Relaxed structures from a DFT study of interstitial vanadium (V, which isn't a vacancy) in SiGe (F-43m)

They can include metastable forms and reference structures, such as a clean host or a free molecule. Learned potentials proposed many of the starting structures, and made any amorphous part.

A periodic cell (Ge128Si128V, charge +1, net moment 4 μB), relaxed in HSE06:
257
Lattice="-11.1025 11.1025 11.1025 11.1025 -11.1025 11.1025 11.1025 11.1025 -11.1025" pbc="T T T"
Si 9.72 6.933 -6.935
Si 6.951 9.701 -6.938
Ge 8.325 5.55 -5.551
Ge 13.874 5.56 -5.561
Ge 11.103 8.328 -5.552
Ge 5.55 8.327 -5.548
Ge 8.326 11.103 -5.548
Ge 5.55 13.878 -5.548
Si 4.165 4.159 -4.159
Si 9.711 4.163 -4.163
Si 15.273 4.181 -4.179
Si 6.94 6.938 -4.162
Si 12.49 6.942 -4.163
Si 4.164 9.716 -4.161
Si 9.714 9.713 -4.162
Si 6.937 12.489 -4.161
Si 4.161 15.267 -4.162
Ge 2.777 2.774 -2.773
Ge 8.323 2.777 -2.776
Ge 13.827 2.826 -2.825
Ge 5.55 5.552 -2.775
Ge 11.092 5.561 -2.78
Ge 2.775 8.328 -2.775
Ge 8.324 8.329 -2.775
Ge 5.55 11.103 -2.774
Ge 2.777 13.876 -2.775
Si 4.164 1.388 -1.387
Si 9.708 1.388 -1.388
Si 15.199 1.453 -1.441
Si 1.393 4.168 -1.389
Si 6.937 4.165 -1.387
Si 12.472 4.182 -1.379
Si 4.164 6.941 -1.388
Si 9.709 6.944 -1.386
Si 1.389 9.717 -1.388
Si 6.937 9.716 -1.387
Si 4.163 12.49 -1.387
Si 9.712 12.488 -1.388
Si 1.392 15.261 -1.386
Si 6.936 15.264 -1.388
Ge 2.778 0 0
Ge 8.322 0 0
Ge 13.833 0 0
V 16.653 0 0
Ge 19.473 0 0
Ge 0.01 2.78 0.002
Ge 5.55 2.777 0
Ge 11.09 2.78 -0.001
Ge 16.653 2.82 0
Ge 2.778 5.554 0.001
Ge 8.323 5.554 0
Ge 13.874 5.563 -0.001
Ge 0.002 8.33 0.001
Ge 5.55 8.328 0
Ge 11.099 8.33 0
Ge 2.776 11.103 0
Ge 8.325 11.103 0
Ge 0.002 13.875 0
Ge 5.55 13.877 0
Ge 2.778 16.651 0
Ge 0.01 19.426 -0.001
Si 4.164 -1.388 1.387
Si 9.708 -1.388 1.388
Si 1.393 1.388 1.388
Si 6.936 1.388 1.387
Si 12.476 1.402 1.397
Si 18.106 1.453 1.441
Si -1.371 4.182 1.379
Si 4.163 4.165 1.388
Si 9.708 4.168 1.389
Si 15.252 4.177 1.397
Si 1.392 6.944 1.386
Si 6.936 6.941 1.388
Si 12.485 6.945 1.389
Si -1.387 9.716 1.388
Si 4.163 9.716 1.387
Si 9.712 9.717 1.388
Si 1.389 12.488 1.388
Si 6.938 12.49 1.387
Si -1.385 15.26 1.389
Si 4.164 15.264 1.388
Si 1.393 18.038 1.389
Si -1.375 20.803 1.397
Ge 2.777 -2.774 2.773
Ge 8.323 -2.776 2.777
Ge 13.827 -2.826 2.825
Ge 0.007 0 2.776
Ge 5.55 0 2.775
Ge 11.094 0 2.776
Ge 16.653 0 2.808
Ge -2.726 2.826 2.825
Ge 2.778 2.777 2.777
Ge 8.324 2.774 2.773
Ge 13.869 2.785 2.776
Ge 0.008 5.561 2.78
Ge 5.551 5.552 2.776
Ge 11.1 5.553 2.773
Ge -2.776 8.33 2.777
Ge 2.777 8.329 2.776
Ge 8.325 8.328 2.775
Ge 0 11.103 2.776
Ge 5.55 11.103 2.774
Ge 2.775 13.878 2.775
Ge 8.324 13.876 2.776
Ge 0.001 16.652 2.773
Ge -2.768 19.42 2.776
Si 4.165 -4.159 4.159
Si 9.711 -4.163 4.164
Si 15.273 -4.181 4.179
Si 1.391 -1.39 4.165
Si 6.937 -1.387 4.163
Si 12.472 -1.379 4.179
Si -1.371 1.38 4.179
Si 4.163 1.387 4.163
Si 9.71 1.39 4.165
Si 15.252 1.402 4.164
Si -4.173 4.181 4.179
Si 1.389 4.163 4.164
Si 6.936 4.159 4.16
Si 12.484 4.17 4.167
Si -1.389 6.942 4.164
Si 4.161 6.938 4.163
Si 9.713 6.94 4.161
Si -4.165 9.716 4.164
Si 1.386 9.713 4.163
Si 6.937 9.716 4.162
Si -1.393 12.488 4.16
Si 4.164 12.489 4.162
Si -4.163 15.261 4.165
Si 1.388 15.265 4.161
Ge 8.329 5.542 5.542
Ge 5.551 8.327 5.548
Ge 11.11 8.324 5.542
Ge 2.775 11.103 5.548
Ge 8.326 11.103 5.548
Ge -0.01 13.881 5.542
Ge 5.55 13.878 5.548
Ge 13.874 -5.56 5.561
Ge 8.325 -5.55 5.552
Ge 5.55 -2.774 5.551
Ge 11.093 -2.778 5.561
Ge 2.776 0 5.552
Ge 8.324 0 5.552
Ge 13.878 0 5.554
Ge 0.008 2.779 5.561
Ge 5.551 2.774 5.551
Ge 11.101 2.774 5.551
Ge -2.773 5.56 5.561
Ge 2.776 5.55 5.552
Ge 13.879 5.553 5.551
Ge -5.552 8.329 5.552
Ge -0.002 8.328 5.552
Ge -2.778 11.103 5.551
Ge -5.553 13.876 5.552
Si 9.72 -6.933 6.936
Si 6.94 -4.159 6.938
Si 12.49 -4.162 6.942
Si 4.163 -1.387 6.939
Si 9.71 -1.385 6.943
Si 1.391 1.385 6.943
Si 6.937 1.387 6.939
Si 12.489 1.39 6.94
Si -1.39 4.162 6.942
Si 4.161 4.159 6.938
Si 9.713 4.161 6.939
Si -4.167 6.943 6.943
Si 1.381 6.933 6.936
Si 6.93 6.922 6.924
Si 12.492 6.94 6.939
Si -6.939 9.716 6.939
Si -1.393 9.713 6.938
Si 4.149 9.701 6.939
Si 9.731 9.723 6.924
Si -4.165 12.489 6.939
Si 1.37 12.482 6.924
Si 6.951 12.504 6.939
Ge 8.335 -8.318 8.327
Ge 5.55 -5.543 8.326
Ge 11.104 -5.549 8.329
Ge 2.774 -2.772 8.326
Ge 8.324 -2.773 8.329
Ge -0.002 0 8.327
Ge 5.55 0 8.327
Ge 11.102 0 8.327
Ge -2.777 2.775 8.328
Ge 2.776 2.773 8.329
Ge 8.327 2.772 8.326
Ge -0.003 5.549 8.329
Ge 5.551 5.543 8.326
Ge 11.111 5.542 8.323
Ge -5.552 5.551 8.327
Ge -8.325 8.326 8.326
Ge -2.779 8.329 8.33
Ge 2.766 8.318 8.327
Ge 8.376 8.277 8.278
Ge -5.552 11.103 8.328
Ge -0.009 11.103 8.327
Ge 5.55 11.103 8.295
Si 9.727 -9.701 9.706
Si 6.951 -6.925 9.706
Si 4.162 -4.157 9.715
Si 9.718 -4.157 9.714
Si 1.386 -1.387 9.715
Si 6.938 -1.386 9.716
Si 4.163 1.386 9.716
Si 9.715 1.387 9.715
Si 1.383 4.157 9.714
Si 6.938 4.157 9.715
Si -6.939 6.938 9.715
Si -1.395 6.935 9.714
Si 4.149 6.925 9.706
Si 9.732 6.921 9.724
Si 7.004 9.649 9.662
Si -9.71 9.715 9.715
Si -4.166 9.715 9.716
Si 1.373 9.701 9.706
Ge 8.33 -5.54 11.104
Ge 5.55 -2.772 11.103
Ge 2.773 0 11.103
Ge 8.327 0 11.103
Ge -0.004 2.772 11.103
Ge 5.55 2.772 11.103
Ge -2.78 5.549 11.103
Ge 2.771 5.54 11.104
Ge 8.33 5.54 11.101
Ge -5.552 8.326 11.103
Ge -0.012 8.323 11.104
Ge 5.55 8.283 11.103
Si 6.938 -4.157 12.491
Si 4.163 -1.386 12.49
Si 1.386 1.387 12.49
Si 6.938 1.386 12.49
Si -1.394 4.159 12.489
Si 4.162 4.157 12.491
Si -4.165 6.938 12.49
Si 1.369 6.921 12.481
Si 6.951 6.925 12.499
Si 4.097 9.649 12.543
Ge 5.551 -5.543 13.879
Ge 2.776 -2.773 13.876
Ge -0.002 0 13.878
Ge 5.55 0 13.878
Ge 2.774 2.772 13.879
Ge 8.324 2.773 13.876
Ge -0.01 5.542 13.883
Ge 5.55 5.543 13.879
Ge -5.552 5.551 13.878
Si 4.161 -4.159 15.268
Si 1.391 -1.385 15.262
Si -1.388 1.39 15.265
Si 4.163 1.387 15.266
Si -4.163 4.165 15.265
Si 1.387 4.161 15.266
Ge 2.776 0 16.654
Ge 0 2.774 16.654
Si 1.391 1.39 18.041
Ge 0.007 0 19.429

A periodic cell (Ge128Si128V, net moment 5 μB), relaxed in r2SCAN:
257
Lattice="-11.0935 11.0935 11.0935 11.0935 -11.0935 11.0935 11.0935 11.0935 -11.0935" pbc="T T T"
Si 9.705 9.708 -9.707
Si 9.7 6.939 -6.933
Si 6.931 9.709 -6.933
Ge 8.319 5.548 -5.547
Ge 13.867 5.548 -5.548
Ge 5.546 8.321 -5.547
Ge 11.092 8.321 -5.547
Ge 8.319 11.094 -5.547
Ge 5.546 13.866 -5.547
Si 4.159 4.16 -4.16
Si 9.705 4.16 -4.161
Si 15.249 4.158 -4.156
Si 6.932 6.934 -4.16
Si 12.48 6.934 -4.161
Si 4.161 9.708 -4.16
Si 9.706 9.707 -4.16
Si 6.931 12.479 -4.16
Si 4.16 15.253 -4.16
Ge 2.773 2.774 -2.773
Ge 13.864 2.775 -2.772
Ge 5.546 5.546 -2.774
Ge 11.094 5.546 -2.776
Ge 2.776 8.323 -2.773
Ge 8.32 8.32 -2.774
Ge 5.546 11.094 -2.773
Ge 2.773 13.867 -2.774
Ge 8.316 13.864 -2.773
Si 4.159 1.387 -1.387
Si 9.706 1.386 -1.387
Si 15.249 1.391 -1.388
Si 1.389 4.162 -1.385
Si 6.932 4.154 -1.392
Si 12.478 4.161 -1.386
Si 4.161 6.934 -1.387
Si 9.708 6.932 -1.39
Si 1.387 9.708 -1.387
Si 6.934 9.706 -1.388
Si 4.159 12.481 -1.388
Ge 2.773 0 0
Ge 8.318 0 0
Ge 13.867 -0.001 0.001
Ge 19.412 0.001 0.001
Ge 0.009 2.776 0.01
Ge 5.546 2.773 0
Ge 11.094 2.771 -0.001
Ge 16.641 2.773 0.001
Ge 2.775 5.548 0.001
Ge 8.323 5.537 -0.01
Ge 13.869 5.546 -0.001
Ge 0 8.323 0.001
Ge 5.548 8.32 -0.001
Ge 11.103 8.317 -0.01
Ge 2.774 11.095 -0.001
Ge 8.319 11.092 -0.001
Ge 5.545 13.867 -0.001
Ge 2.769 16.651 -0.01
Si 4.159 -1.387 1.387
Si 9.7 -1.386 1.392
Si 15.252 -1.387 1.388
Si 1.391 1.386 1.392
Si 6.932 1.387 1.387
Si 12.48 1.385 1.387
Si 18.026 1.387 1.388
Si -1.386 4.162 1.39
Si 4.16 4.16 1.387
Si 9.708 4.156 1.385
Si 15.254 4.16 1.387
Si 1.385 6.933 1.386
Si 6.93 6.917 1.371
Si 12.483 6.932 1.385
Si -1.388 9.708 1.388
Si 4.156 9.703 1.388
Si 9.722 9.71 1.371
Si 1.371 12.477 1.371
Si 6.937 12.485 1.388
Si 4.162 15.27 1.371
Si 1.384 18.031 1.385
Ge 8.365 8.275 2.728
Ge 2.728 13.913 2.729
Ge 2.772 -2.773 2.773
Ge 8.316 -2.773 2.777
Ge 13.866 -2.774 2.774
Ge 19.409 -2.77 2.773
Ge -0.001 0 2.774
Ge 5.546 0 2.774
Ge 11.092 0 2.774
Ge 16.639 0 2.773
Ge -2.774 2.774 2.774
Ge 2.775 2.773 2.776
Ge 8.32 2.773 2.773
Ge 13.869 2.77 2.773
Ge 0 5.548 2.776
Ge 5.547 5.546 2.774
Ge 11.103 5.536 2.77
Ge -2.774 8.324 2.777
Ge 2.771 8.319 2.772
Ge -0.002 11.095 2.774
Ge 5.546 11.094 2.753
Ge -2.775 13.867 2.773
Ge -0.011 16.651 2.77
Si 7 9.642 4.093
Si 4.093 12.546 4.094
Si 4.159 -4.158 4.159
Si 9.705 -4.159 4.161
Si 15.253 -4.16 4.16
Si 1.386 -1.387 4.16
Si 6.931 -1.386 4.162
Si 12.479 -1.386 4.16
Si -1.388 1.387 4.16
Si 4.16 1.387 4.161
Si 9.706 1.387 4.161
Si 15.254 1.385 4.16
Si -4.161 4.16 4.16
Si 1.387 4.16 4.161
Si 6.933 4.159 4.16
Si 12.485 4.154 4.16
Si -1.388 6.934 4.161
Si 4.155 6.935 4.156
Si 9.722 6.917 4.163
Si -4.161 9.708 4.162
Si 1.387 9.703 4.156
Si -1.389 12.481 4.16
Si -4.161 15.253 4.161
Si 1.37 15.27 4.163
Ge 8.319 -5.545 5.548
Ge 13.867 -5.546 5.547
Ge 5.546 -2.773 5.547
Ge 11.093 -2.773 5.547
Ge 2.773 0 5.547
Ge 8.319 0 5.547
Ge 13.866 0 5.547
Ge -0.001 2.773 5.546
Ge 5.546 2.773 5.547
Ge 11.093 2.773 5.547
Ge -2.775 5.546 5.546
Ge 2.773 5.545 5.548
Ge 8.319 5.546 5.546
Ge 13.867 5.546 5.547
Ge -5.548 8.321 5.547
Ge -0.002 8.32 5.548
Ge 5.546 8.301 5.546
Ge 11.094 8.32 5.545
Ge -2.774 11.094 5.547
Ge 2.752 11.094 5.547
V 5.546 11.093 5.546
Ge 8.34 11.094 5.546
Ge -5.548 13.866 5.547
Ge -0.002 13.867 5.546
Ge 5.546 13.887 5.547
Si 9.722 -6.917 6.93
Si 6.933 -4.159 6.934
Si 12.485 -4.154 6.934
Si 4.161 -1.386 6.932
Si 9.706 -1.387 6.933
Si 1.386 1.387 6.933
Si 6.931 1.387 6.932
Si 12.48 1.386 6.934
Si -1.393 4.155 6.933
Si 4.159 4.159 6.934
Si 9.705 4.16 6.933
Si -4.161 6.934 6.933
Si 1.37 6.917 6.93
Si 6.937 6.935 6.937
Si 12.48 6.934 6.932
Si -1.389 9.706 6.934
Si 9.705 9.702 6.937
Si -4.161 12.479 6.932
Si 1.387 12.485 6.937
Si 4.093 9.642 7
Si 7 12.546 7
Ge 5.547 -5.545 8.319
Ge 11.103 -5.537 8.324
Ge 2.776 -2.773 8.317
Ge 8.32 -2.773 8.321
Ge 0 0 8.319
Ge 5.546 0 8.32
Ge 11.093 0 8.32
Ge 2.772 2.773 8.32
Ge 8.316 2.773 8.317
Ge -5.547 5.547 8.319
Ge -0.011 5.537 8.323
Ge 5.545 5.545 8.32
Ge 11.092 5.548 8.318
Ge -2.775 8.32 8.32
Ge 8.321 8.319 8.322
Ge -5.548 11.094 8.32
Ge -0.002 11.092 8.32
Ge 5.546 11.094 8.34
Ge -2.774 13.864 8.317
Ge 8.364 -8.275 8.365
Ge 2.728 8.274 8.365
Si 9.721 -9.71 9.722
Si 6.929 -6.917 9.723
Si 4.16 -4.16 9.706
Si 9.708 -4.156 9.709
Si 1.392 -1.386 9.701
Si 6.932 -1.387 9.707
Si -1.388 1.386 9.706
Si 4.16 1.387 9.707
Si 9.701 1.387 9.702
Si -4.162 4.16 9.706
Si 1.384 4.157 9.708
Si 6.932 4.16 9.706
Si 12.478 4.162 9.703
Si -6.934 6.939 9.701
Si -1.391 6.932 9.708
Si 4.162 6.917 9.723
Si 9.707 6.933 9.708
Si -9.707 9.708 9.706
Si -4.161 9.707 9.707
Si 1.37 9.71 9.722
Si 6.936 9.702 9.705
Ge 8.323 -5.537 11.104
Ge 5.546 -2.773 11.094
Ge 2.773 0 11.093
Ge 8.319 0 11.093
Ge -0.001 2.771 11.094
Ge 5.546 2.773 11.094
Ge 11.083 2.777 11.084
Ge -2.777 5.546 11.094
Ge 2.769 5.537 11.104
Ge 8.317 5.548 11.093
Ge -5.548 8.321 11.093
Ge -0.011 8.317 11.103
Ge 5.545 8.32 11.095
Ge 11.092 8.323 11.092
Si 6.933 -4.154 12.486
Si 4.159 -1.386 12.48
Si 1.387 1.386 12.481
Si 6.933 1.387 12.48
Si -1.386 4.161 12.479
Si 4.16 4.155 12.486
Si 9.703 4.162 12.479
Si -4.162 6.934 12.481
Si 1.384 6.932 12.484
Si 6.932 6.934 12.481
Ge 5.546 -5.546 13.868
Ge 2.773 -2.774 13.866
Ge 0.001 -0.001 13.867
Ge 5.546 0 13.867
Ge -2.772 2.775 13.865
Ge 2.773 2.77 13.87
Ge -5.549 5.548 13.868
Ge -0.002 5.546 13.869
Ge 5.546 5.546 13.868
Si -1.388 1.391 15.249
Si -4.156 4.159 15.249
Si 4.159 -4.16 15.254
Si 1.387 -1.387 15.253
Si 4.159 1.385 15.255
Si 1.387 4.16 15.255
Ge 2.772 0 16.64
Ge 0.001 2.774 16.641
Si 4.159 -1.385 18.025
Si 1.387 1.388 18.027
Ge 2.772 -2.77 19.41
Ge 0 0.001 19.413

A periodic cell (Ge128Si128V, net moment 5 μB), relaxed in HSE06:
257
Lattice="-11.1025 11.1025 11.1025 11.1025 -11.1025 11.1025 11.1025 11.1025 -11.1025" pbc="T T T"
Si 9.715 9.716 -9.713
Si 9.709 6.944 -6.939
Si 6.937 9.716 -6.939
Ge 8.325 5.552 -5.552
Ge 13.878 5.552 -5.551
Ge 5.551 8.328 -5.552
Ge 11.101 8.328 -5.552
Ge 8.326 11.103 -5.551
Ge 5.551 13.878 -5.551
Si 4.163 4.163 -4.164
Si 9.713 4.164 -4.165
Si 15.262 4.163 -4.16
Si 6.938 6.94 -4.164
Si 12.489 6.94 -4.165
Si 4.164 9.716 -4.164
Si 9.714 9.715 -4.164
Si 6.937 12.489 -4.164
Si 4.163 15.266 -4.164
Ge 2.776 2.776 -2.775
Ge 13.877 2.776 -2.775
Ge 5.551 5.551 -2.777
Ge 11.103 5.55 -2.778
Ge 2.778 8.33 -2.776
Ge 8.327 8.327 -2.776
Ge 5.55 11.102 -2.775
Ge 2.775 13.879 -2.777
Ge 8.323 13.875 -2.775
Si 4.164 1.387 -1.388
Si 9.713 1.387 -1.388
Si 15.262 1.391 -1.388
Si 1.391 4.165 -1.387
Si 6.938 4.158 -1.394
Si 12.49 4.164 -1.388
Si 4.164 6.939 -1.389
Si 9.716 6.938 -1.391
Si 6.939 9.714 -1.389
Si 4.162 12.491 -1.389
Ge 2.777 0 0.001
Ge 8.325 0 0.001
Ge 13.878 0 0.002
Ge 19.429 0 0.002
Ge 0.01 2.779 0.01
Ge 5.551 2.775 -0.001
Ge 11.103 2.774 -0.001
Ge 16.653 2.776 0.002
Ge 8.329 5.542 -0.01
Ge 2.777 5.552 0.001
Ge 13.88 5.551 -0.001
Ge 0 8.329 0
Ge 5.55 8.327 -0.002
Ge 11.111 8.324 -0.01
Ge 2.775 11.102 -0.002
Ge 8.326 11.103 -0.002
Ge 5.551 13.878 -0.002
Ge 2.772 16.663 -0.01
Ge -0.001 19.432 -0.001
Si 4.164 -1.388 1.388
Si 9.709 -1.388 1.393
Si 15.265 -1.388 1.388
Si 1.393 1.388 1.394
Si 6.938 1.388 1.388
Si 12.489 1.387 1.389
Si 18.042 1.389 1.388
Si -1.387 4.165 1.391
Si 4.164 4.163 1.387
Si 9.716 4.161 1.386
Si 15.267 4.164 1.389
Si 1.387 6.939 1.387
Si 6.935 6.924 1.372
Si 12.493 6.938 1.386
Si 4.159 9.711 1.388
Si 9.729 9.719 1.372
Si 1.371 12.486 1.372
Si 6.941 12.493 1.388
Si 4.166 15.281 1.372
Si 1.386 18.044 1.386
Ge 8.371 8.283 2.731
Ge 2.73 13.922 2.731
Ge 2.775 -2.775 2.775
Ge 8.323 -2.777 2.778
Ge 13.877 -2.776 2.776
Ge 19.426 -2.773 2.775
Ge 0.001 0 2.777
Ge 5.551 0 2.776
Ge 11.101 0 2.776
Ge 16.654 0 2.775
Ge -2.775 2.776 2.776
Ge 2.779 2.777 2.779
Ge 8.327 2.775 2.775
Ge 13.881 2.773 2.775
Ge 5.551 5.55 2.776
Ge 11.111 5.542 2.773
Ge 0.001 5.552 2.778
Ge -2.776 8.33 2.778
Ge 2.774 8.326 2.775
Ge -0.003 11.102 2.775
Ge 5.55 11.102 2.756
Ge -2.777 13.878 2.775
Ge -0.01 16.663 2.773
Si 7.002 9.651 4.1
Si 4.099 12.553 4.1
Si 4.162 -4.164 4.163
Si 9.715 -4.163 4.165
Si 15.266 -4.163 4.163
Si 1.388 -1.388 4.164
Si 6.937 -1.388 4.165
Si 12.49 -1.387 4.163
Si -1.388 1.387 4.164
Si 4.165 1.388 4.165
Si 9.714 1.388 4.164
Si 15.267 1.387 4.163
Si -4.164 4.163 4.163
Si 1.387 4.163 4.165
Si 6.939 4.163 4.163
Si 12.495 4.158 4.163
Si -1.389 6.939 4.165
Si 4.16 6.94 4.16
Si 9.729 6.924 4.167
Si -4.164 9.716 4.164
Si 1.387 9.712 4.16
Si -1.389 12.491 4.162
Si -4.164 15.266 4.164
Si 1.372 15.281 4.167
Ge 8.326 -5.55 5.551
Ge 13.879 -5.55 5.551
Ge 5.551 -2.776 5.551
Ge 11.103 -2.774 5.551
Ge 2.776 0 5.551
Ge 8.326 0 5.551
Ge 13.878 0 5.551
Ge -0.001 2.775 5.551
Ge 5.551 2.777 5.551
Ge 11.103 2.775 5.551
Ge 8.326 5.55 5.551
Ge -2.777 5.55 5.551
Ge 2.775 5.55 5.551
Ge 13.879 5.551 5.551
Ge -5.552 8.328 5.551
Ge -0.002 8.327 5.551
Ge 5.55 8.308 5.552
Ge 11.104 8.327 5.552
Ge -2.776 11.102 5.551
Ge 2.755 11.102 5.551
V 5.55 11.102 5.551
Ge 8.345 11.102 5.552
Ge -5.552 13.878 5.551
Ge -0.002 13.878 5.551
Ge 5.55 13.896 5.551
Si 9.729 -6.924 6.935
Si 6.939 -4.163 6.939
Si 12.495 -4.158 6.938
Si 4.164 -1.388 6.937
Si 9.714 -1.388 6.938
Si 1.388 1.388 6.938
Si 6.937 1.388 6.937
Si 12.49 1.387 6.938
Si -1.394 4.158 6.939
Si 4.162 4.163 6.94
Si 9.715 4.163 6.937
Si -4.164 6.939 6.938
Si 1.372 6.924 6.936
Si 6.942 6.94 6.942
Si 12.491 6.939 6.938
Si -6.939 9.716 6.938
Si -1.389 9.714 6.94
Si 9.714 9.712 6.943
Si -4.164 12.489 6.937
Si 1.387 12.494 6.942
Si 4.099 9.651 7.003
Si 7.002 12.553 7.003
Ge 5.55 -5.55 8.327
Ge 11.112 -5.542 8.329
Ge 2.778 -2.776 8.324
Ge 8.326 -2.775 8.327
Ge 0 0 8.326
Ge 5.55 0 8.326
Ge 11.101 0 8.325
Ge 2.775 2.775 8.327
Ge 8.323 2.777 8.323
Ge -0.01 5.541 8.33
Ge -5.552 5.552 8.326
Ge 5.551 5.55 8.327
Ge 11.101 5.552 8.324
Ge -2.777 8.326 8.327
Ge 8.327 8.326 8.328
Ge -5.551 11.103 8.326
Ge -0.002 11.103 8.327
Ge 5.551 11.102 8.347
Ge -2.775 13.875 8.324
Ge 8.371 -8.283 8.371
Ge 2.73 8.283 8.372
Si 9.73 -9.718 9.73
Si 6.935 -6.924 9.73
Si 4.164 -4.162 9.715
Si 9.715 -4.16 9.715
Si 1.393 -1.387 9.709
Si 6.938 -1.388 9.714
Si 12.489 -1.387 9.713
Si -1.388 1.386 9.714
Si 4.163 1.388 9.714
Si 9.708 1.387 9.708
Si -4.165 4.164 9.714
Si 1.386 4.16 9.716
Si 6.937 4.162 9.715
Si 12.488 4.165 9.711
Si -6.939 6.945 9.709
Si -1.391 6.937 9.716
Si 4.167 6.924 9.73
Si 9.715 6.939 9.715
Si -9.714 9.716 9.715
Si -4.164 9.715 9.714
Si 1.372 9.719 9.73
Si 6.942 9.712 9.715
Ge 8.329 -5.542 11.112
Ge 5.551 -2.774 11.103
Ge 2.776 0 11.102
Ge 8.325 0 11.101
Ge -0.002 2.773 11.104
Ge 5.55 2.775 11.103
Ge 11.092 2.778 11.092
Ge -2.778 5.55 11.103
Ge 2.772 5.542 11.112
Ge 8.324 5.552 11.101
Ge -5.552 8.328 11.101
Ge -0.01 8.324 11.112
Ge 5.551 8.327 11.104
Si 6.938 -4.158 12.496
Si 4.163 -1.387 12.491
Si 9.713 -1.387 12.489
Si 1.388 1.386 12.49
Si 6.938 1.387 12.49
Si -1.389 4.163 12.491
Si 4.163 4.158 12.496
Si 9.711 4.165 12.488
Si -4.165 6.94 12.49
Si 1.386 6.937 12.493
Si 6.938 6.939 12.491
Ge 5.551 -5.55 13.879
Ge 2.775 -2.776 13.878
Ge 0.001 0 13.878
Ge 5.551 0 13.879
Ge -2.776 2.776 13.878
Ge 2.774 2.772 13.881
Ge -5.552 5.552 13.878
Ge -0.002 5.55 13.88
Ge 5.551 5.55 13.879
Si 4.163 -4.163 15.267
Si 1.388 -1.388 15.266
Si -1.389 1.391 15.263
Si 4.163 1.386 15.267
Si -4.161 4.163 15.263
Si 1.388 4.164 15.267
Ge 2.775 0 16.654
Ge 0.001 2.775 16.654
Si 1.388 1.389 18.042
Ge 2.775 -2.772 19.426
Ge 0.001 0 19.43
